Relaxed structures from a DFT study of these cases:
- Cu (Fm-3m)
- pseudomorphic Cu on Nb(110)

They can include metastable forms and reference structures, such as a clean host or a free molecule. Learned potentials proposed many of the starting structures, and made any amorphous part.

Whole layers (CuNb8), relaxed in r2SCAN+rVV10 with the first 2 atoms held:
9
Lattice="2.8524 0 0 1.9016 2.6893 0 0 0 38.3" pbc="T T F"
Nb 0 0 2
Nb 0.951 1.345 4.329
Nb 0 0 6.651
Nb 0.952 1.345 8.982
Nb 0.001 0 11.302
Nb 0.952 1.345 13.641
Nb 0.001 0.001 15.958
Nb 0.952 1.346 18.261
Cu 0.002 0.001 20.259

Whole layers (CuNb8), relaxed in PBEsol with the first 2 atoms held:
9
Lattice="2.8331 0 0 1.8887 2.6711 0 0 0 38.0407" pbc="T T F"
Nb 0 0 1.986
Nb 0.944 1.336 4.3
Nb 2.833 0.004 6.611
Nb 3.778 1.343 8.926
Nb 2.834 0.01 11.232
Nb 3.779 1.349 13.552
Nb 2.835 0.015 15.858
Nb 3.78 1.352 18.146
Cu 2.839 0.014 20.14

Whole layers (CuNb8), relaxed in rev-vdW-DF2 with the first 2 atoms held:
9
Lattice="2.8514 0 0 1.9009 2.6883 0 0 0 38.2862" pbc="T T F"
Nb 0 0 1.999
Nb 0.951 1.344 4.327
Nb 2.853 0.004 6.654
Nb 3.805 1.353 8.982
Nb 2.856 0.01 11.303
Nb 3.807 1.359 13.638
Nb 2.858 0.015 15.958
Nb 3.81 1.361 18.257
Cu 0.012 0.014 20.285

Whole layers (CuNb8), relaxed in RPBE with the first 2 atoms held:
9
Lattice="2.8831 0 0 1.9221 2.7182 0 0 0 38.7117" pbc="T T F"
Nb 0 0 2.022
Nb 0.961 1.359 4.376
Nb 2.883 0.001 6.723
Nb 3.846 1.364 9.078
Nb 2.886 0.008 11.424
Nb 3.849 1.37 13.786
Nb 2.888 0.012 16.13
Nb 3.85 1.372 18.447
Cu 2.885 0.015 20.508

Whole layers (Cu2Nb8), relaxed in r2SCAN+rVV10 with the first 2 atoms held:
10
Lattice="2.8524 0 0 1.9016 2.6893 0 0 0 38.3" pbc="T T F"
Nb 0 0 2
Nb 0.951 1.345 4.329
Nb 2.853 0.001 6.65
Nb 0.952 1.346 8.982
Nb 0.002 0.002 11.302
Nb 0.952 1.345 13.632
Nb 1.903 2.688 15.952
Nb 3.802 1.345 18.261
Cu 2.847 0.003 20.328
Cu 1.309 1.091 21.994

Whole layers (Cu2Nb8), relaxed in r2SCAN+rVV10 with the first 2 atoms held:
10
Lattice="2.8524 0 0 1.9016 2.6893 0 0 0 38.3" pbc="T T F"
Nb 0 0 2
Nb 0.951 1.345 4.329
Nb 1.901 2.688 6.649
Nb 0.949 1.34 8.981
Nb 1.9 2.681 11.301
Nb 0.948 1.334 13.63
Nb 1.897 2.677 15.95
Nb 0.949 1.33 18.258
Cu 1.902 2.673 20.326
Cu 3.441 1.584 21.991

Whole layers (Cu2Nb8), relaxed in PBEsol with the first 2 atoms held:
10
Lattice="2.8331 0 0 1.8887 2.6711 0 0 0 38.0407" pbc="T T F"
Nb 0 0 1.987
Nb 0.944 1.336 4.3
Nb 2.833 0 6.61
Nb 3.777 1.336 8.925
Nb 2.832 0.001 11.23
Nb 3.776 1.337 13.543
Nb 2.833 0.001 15.851
Nb 3.774 1.338 18.149
Cu 2.831 0.002 20.212
Cu 1.31 1.077 21.896

Whole layers (Cu2Nb8), relaxed in rev-vdW-DF2 with the first 2 atoms held:
10
Lattice="2.8514 0 0 1.9009 2.6883 0 0 0 38.2862" pbc="T T F"
Nb 0 0 1.999
Nb 0.951 1.344 4.327
Nb 0.001 0.001 6.654
Nb 3.803 1.346 8.982
Nb 2.852 0.003 11.303
Nb 3.802 1.347 13.63
Nb 2.852 0.002 15.953
Nb 3.8 1.347 18.266
Cu 0.001 0.001 20.354
Cu 1.33 1.078 22.079

Whole layers (Cu2Nb8), relaxed in RPBE with the first 2 atoms held:
10
Lattice="2.8831 0 0 1.9221 2.7182 0 0 0 38.7117" pbc="T T F"
Nb 0 0 2.021
Nb 0.961 1.359 4.376
Nb 1.923 2.718 6.722
Nb 0.962 1.357 9.077
Nb 1.923 2.715 11.423
Nb 0.962 1.354 13.776
Nb 1.924 2.712 16.123
Nb 0.962 1.354 18.451
Cu 1.928 2.709 20.581
Cu 1.339 1.087 22.36

Whole layers (Cu3Nb8), relaxed in r2SCAN+rVV10 with the first 2 atoms held:
11
Lattice="2.8524 0 0 1.9016 2.6893 0 0 0 38.3" pbc="T T F"
Nb 0 0 2
Nb 0.951 1.345 4.329
Nb 1.9 2.686 6.651
Nb 0.946 1.337 8.983
Nb 1.894 2.676 11.302
Nb 0.941 1.326 13.637
Nb 1.889 2.669 15.955
Nb 0.939 1.324 18.229
Cu 4.74 2.67 20.298
Cu 1.292 1.074 22.037
Cu 4.74 2.67 23.7

Whole layers (Cu3Nb8), relaxed in r2SCAN+rVV10 with the first 2 atoms held:
11
Lattice="2.8524 0 0 1.9016 2.6893 0 0 0 38.3" pbc="T T F"
Nb 0 0 2
Nb 0.951 1.345 4.329
Nb 1.901 2.687 6.651
Nb 0.947 1.337 8.983
Nb 1.894 2.675 11.301
Nb 0.94 1.325 13.637
Nb 1.888 2.667 15.954
Nb 0.935 1.322 18.228
Cu 4.733 2.67 20.297
Cu 1.298 1.065 22.039
Cu 2.614 2.151 23.701

Whole layers (Cu3Nb8), relaxed in PBEsol with the first 2 atoms held:
11
Lattice="2.8331 0 0 1.8887 2.6711 0 0 0 38.0407" pbc="T T F"
Nb 0 0 1.987
Nb 0.944 1.336 4.3
Nb 1.888 2.667 6.611
Nb 0.941 1.326 8.925
Nb 1.884 2.655 11.228
Nb 0.938 1.315 13.545
Nb 1.882 2.648 15.85
Nb 0.936 1.313 18.117
Cu 1.879 2.65 20.184
Cu 1.305 1.052 21.944
Cu 2.618 2.127 23.625

Whole layers (Cu3Nb8), relaxed in rev-vdW-DF2 with the first 2 atoms held:
11
Lattice="2.8514 0 0 1.9009 2.6883 0 0 0 38.2862" pbc="T T F"
Nb 0 0 1.999
Nb 0.951 1.344 4.327
Nb 1.902 2.687 6.654
Nb 0.953 1.341 8.983
Nb 1.905 2.683 11.302
Nb 0.956 1.337 13.633
Nb 1.907 2.681 15.953
Nb 0.956 1.337 18.235
Cu 1.906 2.682 20.329
Cu 1.343 1.064 22.125
Cu 2.675 2.138 23.847

Whole layers (Cu3Nb8), relaxed in RPBE with the first 2 atoms held:
11
Lattice="2.8831 0 0 1.9221 2.7182 0 0 0 38.7117" pbc="T T F"
Nb 0 0 2.021
Nb 0.961 1.359 4.376
Nb 2.884 0.003 6.723
Nb 3.847 1.367 9.078
Nb 2.888 0.013 11.422
Nb 3.851 1.375 13.78
Nb 2.89 0.018 16.124
Nb 3.851 1.379 18.423
Cu 2.891 0.019 20.559
Cu 1.347 1.111 22.421
Cu 2.681 2.207 24.195

Whole layers (CuNb8, net moment 0.2 μB), relaxed in r2SCAN+rVV10 with the first 2 atoms held:
9
Lattice="2.8524 0 0 1.9016 2.6893 0 0 0 38.3" pbc="T T F"
Nb 0 0 2
Nb 0.951 1.345 4.329
Nb 1.902 2.689 6.652
Nb 0.952 1.345 8.977
Nb 0.002 0.002 11.301
Nb 0.953 1.347 13.631
Nb 0.002 0.002 15.91
Cu 3.805 1.347 17.985
Nb 2.852 0.004 20.008

Whole layers (CuNb8), relaxed in PBEsol with the first 2 atoms held:
9
Lattice="2.8331 0 0 1.8887 2.6711 0 0 0 38.0407" pbc="T T F"
Nb 0 0 1.986
Nb 0.944 1.336 4.3
Nb 0 0 6.612
Nb 3.777 1.336 8.919
Nb 2.833 0 11.229
Nb 0.945 1.335 13.543
Nb 0.001 0 15.81
Cu 0.946 1.335 17.886
Nb 1.893 2.669 19.916

Whole layers (CuNb8), relaxed in rev-vdW-DF2 with the first 2 atoms held:
9
Lattice="2.8514 0 0 1.9009 2.6883 0 0 0 38.2862" pbc="T T F"
Nb 0 0 1.999
Nb 0.951 1.344 4.327
Nb 1.9 2.686 6.656
Nb 0.947 1.339 8.977
Nb 1.896 2.68 11.301
Nb 0.944 1.333 13.63
Nb 1.893 2.676 15.911
Cu 0.942 1.332 18.012
Nb 4.74 2.679 20.07

Whole layers (CuNb8, net moment 0.1 μB), relaxed in RPBE with the first 2 atoms held:
9
Lattice="2.8831 0 0 1.9221 2.7182 0 0 0 38.7117" pbc="T T F"
Nb 0 0 2.022
Nb 0.961 1.359 4.376
Nb 0 0 6.724
Nb 0.961 1.359 9.072
Nb 0 0 11.421
Nb 0.961 1.36 13.776
Nb 2.883 0.001 16.072
Cu 3.842 1.361 18.22
Nb 2.88 0.003 20.316
